Relaxed structures from a DFT study of interstitial Cl in amorphous In-Zn oxide (In:Zn = 1:2)

They can include metastable forms and reference structures, such as a clean host or a free molecule. Learned potentials proposed many of the starting structures, and made any amorphous part.

A periodic cell (ClIn24O84Zn48, charge -1), relaxed in r2SCAN:
157
Lattice="12.5277 0 0 0 12.5277 0 0 0 12.5277" pbc="T T T"
Zn 10.237 2.402 0.024
In 5.284 1.052 0.328
O 1.943 6.685 0.328
O 10.66 11.773 0.373
O 5.569 3.255 0.456
O 9.197 6.583 0.537
Zn 4.604 7.812 0.467
O 6.616 8.468 0.539
O 7.386 1.079 0.794
O 1.271 12.423 0.796
O 9.056 3.792 0.94
O 11.464 9.08 0.922
In 2.818 2.785 1.215
O 7.99 10.844 1.293
Zn 12.051 0.239 1.411
Zn 5.15 5.083 1.382
In 0.936 9.561 1.705
O 11.034 1.829 1.77
In 7.249 3.131 1.758
O 2.992 10.384 1.825
O 12.512 5.215 1.918
Zn 10.336 10.494 1.865
O 4.009 1.147 2.088
Zn 12.247 3.321 2.065
O 3.506 4.517 2.232
Zn 8.82 5.613 2.171
Zn 7.628 9.106 2.228
O 6.85 5.388 2.302
O 4.207 7.365 2.317
Zn 2.545 12.297 2.266
In 2.173 6.241 2.371
In 7.893 0.068 2.545
O 1.283 2.255 2.459
O 12.21 11.027 2.598
O 1.731 8.234 3.108
O 9.377 9.393 3.143
Zn 3.643 9.058 3.179
O 8.395 2.148 3.3
Zn 5.772 6.738 3.373
O 6.119 12.242 3.434
O 5.88 3.054 3.506
O 9.693 12.232 3.477
O 9.855 5.902 3.724
O 6.653 8.396 3.676
Zn 10.25 7.901 3.882
In 10.364 1.692 3.976
Zn 4.253 4.13 4.016
In 11.993 5.445 4.04
In 4.875 1.284 4.103
O 11.848 3.236 4.196
O 1.61 5.397 4.232
O 1.944 12.494 4.177
In 1.184 1.985 4.513
Zn 9.26 10.745 4.625
In 12.456 11.346 4.566
O 11.901 7.473 4.681
Zn 5.844 10.945 4.805
O 3.319 2.594 4.899
O 4.588 5.86 4.918
O 4.301 9.738 4.892
In 7.581 3.087 4.987
Zn 1.055 8.297 4.969
O 11.831 0.675 5.27
Zn 7.491 8.72 5.334
O 7.538 5.092 5.519
O 1.193 10.112 5.516
O 9.227 7.988 5.639
O 7.606 10.732 5.726
In 2.89 11.318 5.729
O 4.702 12.392 5.729
Zn 2.632 5.736 5.797
O 10.755 10.59 5.845
O 9.504 2.555 5.876
In 9.346 5.939 5.988
O 6.108 2.309 6.141
O 11.273 5.208 6.142
Zn 11.526 3.303 6.398
O 0.936 2.631 6.528
In 5.937 6.012 6.474
O 1.591 7.214 6.563
Zn 4.657 8.901 6.745
O 6.414 8.025 6.787
Zn 10.265 9.004 6.889
Zn 11.177 12.189 6.898
In 3.017 2.628 7
Zn 12.37 6.543 7.071
Zn 5.569 0.689 7.201
O 3.015 4.721 7.417
O 3.174 9.983 7.381
O 2.392 0.418 7.466
In 8.121 11.381 7.735
Zn 9.324 1.992 7.773
Zn 6.247 3.159 7.911
O 8.873 6.431 8.059
O 11.5 8.127 8.077
Zn 2.325 8.153 8.054
O 9.827 0.092 8.181
O 4.194 7.516 8.235
O 0.09 11.667 8.155
O 7.104 0.482 8.288
In 0.603 1.35 8.316
O 4.576 2.093 8.261
O 11.279 2.478 8.256
O 6.052 5.07 8.264
O 8.863 9.558 8.261
Zn 7.662 7.956 8.406
O 12.273 5.366 8.729
In 2.119 11.155 8.7
O 7.991 3.001 8.801
Cl 5.606 10.548 8.84
Zn 1.578 4.87 8.91
Zn 4.168 5.614 8.862
Zn 12.086 9.833 8.881
Zn 8.09 4.957 9.151
O 1.83 2.88 9.35
O 1.359 9.198 9.373
Zn 11.272 3.816 9.646
In 10.783 6.779 9.569
Zn 4.817 8.278 9.917
Zn 10.825 0.18 10.047
Zn 7.63 1.417 10.016
O 2.392 6.319 9.979
O 9.872 5 10.139
O 6.71 8.121 10.091
In 3.816 2.344 10.166
Zn 9.277 9.841 10.203
O 4.268 4.309 10.337
O 11.04 10.708 10.26
Zn 4.914 12.087 10.34
O 0.194 0.918 10.45
O 2.984 11.774 10.45
O 5.753 1.263 10.725
O 9.53 8.041 10.833
O 8.046 11.172 10.893
O 9.431 1.3 11.029
Zn 0.762 2.738 11.127
O 7.478 5.239 11.053
In 1.566 7.943 11.147
O 12.128 6.888 11.325
Zn 5.829 4.47 11.407
O 3.789 8.74 11.475
Zn 1.719 0.235 11.555
O 11.624 3.585 11.66
Zn 3.067 5.409 11.652
In 7.666 7.221 11.686
Zn 9.28 4.847 11.919
O 3.251 1.573 11.997
Zn 11.849 10.438 11.976
O 1.219 9.813 12.141
In 6.718 10.344 12.202
Zn 8.913 12.339 12.243
O 1.793 3.951 12.261
O 4.879 6.043 12.272
Zn 3.205 10.46 12.305
O 5.013 11.478 12.271
Zn 0.251 5.349 12.475
Zn 10.717 7.643 12.496

A periodic cell (ClIn24O84Zn48, charge -1), relaxed in HSE06:
157
Lattice="12.5277 0 0 0 12.5277 0 0 0 12.5277" pbc="T T T"
Zn 10.249 2.417 0.019
In 5.279 1.073 0.318
O 1.931 6.684 0.34
O 5.6 3.255 0.447
O 10.655 11.763 0.39
O 9.181 6.597 0.529
Zn 4.622 7.797 0.47
O 6.63 8.476 0.519
O 7.367 1.071 0.811
O 1.271 12.44 0.787
O 9.041 3.791 0.918
O 11.464 9.074 0.931
In 2.807 2.78 1.22
O 7.972 10.848 1.34
Zn 12.049 0.232 1.408
Zn 5.152 5.047 1.388
In 0.932 9.556 1.704
O 11.041 1.831 1.77
In 7.257 3.12 1.756
O 2.975 10.386 1.826
O 12.507 5.208 1.932
Zn 10.349 10.489 1.88
O 4.009 1.156 2.076
Zn 12.261 3.312 2.09
O 3.502 4.504 2.236
Zn 8.818 5.605 2.159
Zn 7.646 9.092 2.236
O 6.847 5.369 2.312
O 4.2 7.37 2.325
Zn 2.538 12.301 2.262
In 2.187 6.245 2.37
O 1.298 2.252 2.48
In 7.886 0.078 2.557
O 12.224 11.021 2.606
O 1.716 8.232 3.096
Zn 3.626 9.064 3.182
O 9.392 9.387 3.153
O 8.407 2.16 3.292
Zn 5.768 6.737 3.364
O 6.123 12.265 3.449
O 5.886 3.033 3.505
O 9.677 12.249 3.485
O 9.87 5.902 3.707
O 6.664 8.381 3.672
Zn 10.255 7.888 3.895
In 10.37 1.692 3.971
Zn 4.261 4.117 4.016
In 12.001 5.446 4.041
In 4.863 1.284 4.092
O 11.857 3.227 4.201
O 1.613 5.428 4.226
O 1.954 12.493 4.187
In 1.191 1.968 4.522
Zn 9.278 10.747 4.623
In 12.47 11.347 4.564
O 11.899 7.457 4.717
Zn 5.838 10.963 4.808
O 3.324 2.588 4.911
O 4.603 5.841 4.927
O 4.303 9.741 4.897
In 7.589 3.066 4.979
Zn 1.053 8.293 4.966
O 11.837 0.663 5.252
Zn 7.487 8.716 5.334
O 7.57 5.064 5.507
O 1.207 10.117 5.49
O 9.22 7.975 5.641
O 7.61 10.728 5.716
In 2.896 11.312 5.731
O 4.686 12.403 5.721
Zn 2.638 5.753 5.798
O 10.769 10.584 5.843
O 9.507 2.534 5.859
In 9.357 5.933 5.975
O 6.135 2.302 6.143
O 11.269 5.196 6.131
Zn 11.537 3.292 6.386
In 5.982 5.994 6.443
O 0.945 2.607 6.526
O 1.59 7.22 6.571
O 6.4 8.003 6.768
Zn 4.644 8.892 6.756
Zn 10.249 9.001 6.891
Zn 11.19 12.181 6.895
In 3.011 2.635 7.001
Zn 12.351 6.56 7.053
Zn 5.555 0.699 7.199
O 2.995 4.718 7.414
O 3.166 10.002 7.385
O 2.392 0.422 7.496
In 8.122 11.388 7.704
Zn 9.337 1.997 7.76
Zn 6.251 3.158 7.904
O 8.859 6.416 8.027
O 11.482 8.134 8.091
Zn 2.316 8.158 8.066
O 9.815 0.091 8.153
O 6.042 5.066 8.226
O 0.093 11.679 8.168
O 7.079 0.445 8.296
In 0.618 1.357 8.331
O 4.564 2.108 8.255
O 11.292 2.473 8.252
O 4.179 7.531 8.251
O 8.843 9.574 8.251
Zn 7.66 7.947 8.383
O 12.268 5.381 8.72
In 2.118 11.16 8.706
O 7.994 2.99 8.796
Zn 4.171 5.618 8.834
Zn 1.573 4.885 8.907
Zn 12.091 9.837 8.9
Cl 5.597 10.535 8.861
Zn 8.094 4.956 9.142
O 1.832 2.89 9.358
O 1.359 9.206 9.388
Zn 11.265 3.83 9.632
In 10.802 6.781 9.58
Zn 4.824 8.305 9.922
Zn 10.83 0.184 10.033
Zn 7.623 1.407 10.004
O 2.378 6.326 9.992
O 9.871 5.018 10.132
O 6.712 8.091 10.064
In 3.821 2.369 10.161
Zn 9.259 9.847 10.19
O 4.276 4.323 10.322
O 11.027 10.711 10.267
O 0.202 0.928 10.446
Zn 4.904 12.082 10.355
O 2.976 11.755 10.458
O 5.737 1.268 10.722
O 9.541 8.046 10.821
O 8.03 11.143 10.941
O 9.43 1.285 11.03
O 7.471 5.27 11.037
Zn 0.767 2.752 11.127
In 1.569 7.94 11.159
O 12.13 6.892 11.331
Zn 5.828 4.495 11.407
Zn 1.727 0.247 11.548
O 3.789 8.734 11.492
O 11.625 3.589 11.642
Zn 3.062 5.409 11.648
In 7.683 7.249 11.658
Zn 9.253 4.87 11.909
O 3.253 1.598 11.984
Zn 11.836 10.43 11.984
O 1.207 9.796 12.152
Zn 8.922 12.331 12.241
O 1.796 3.95 12.278
O 4.859 6.023 12.297
In 6.704 10.379 12.27
Zn 3.196 10.451 12.306
O 5.007 11.498 12.29
Zn 0.261 5.354 12.493
Zn 10.715 7.645 12.494
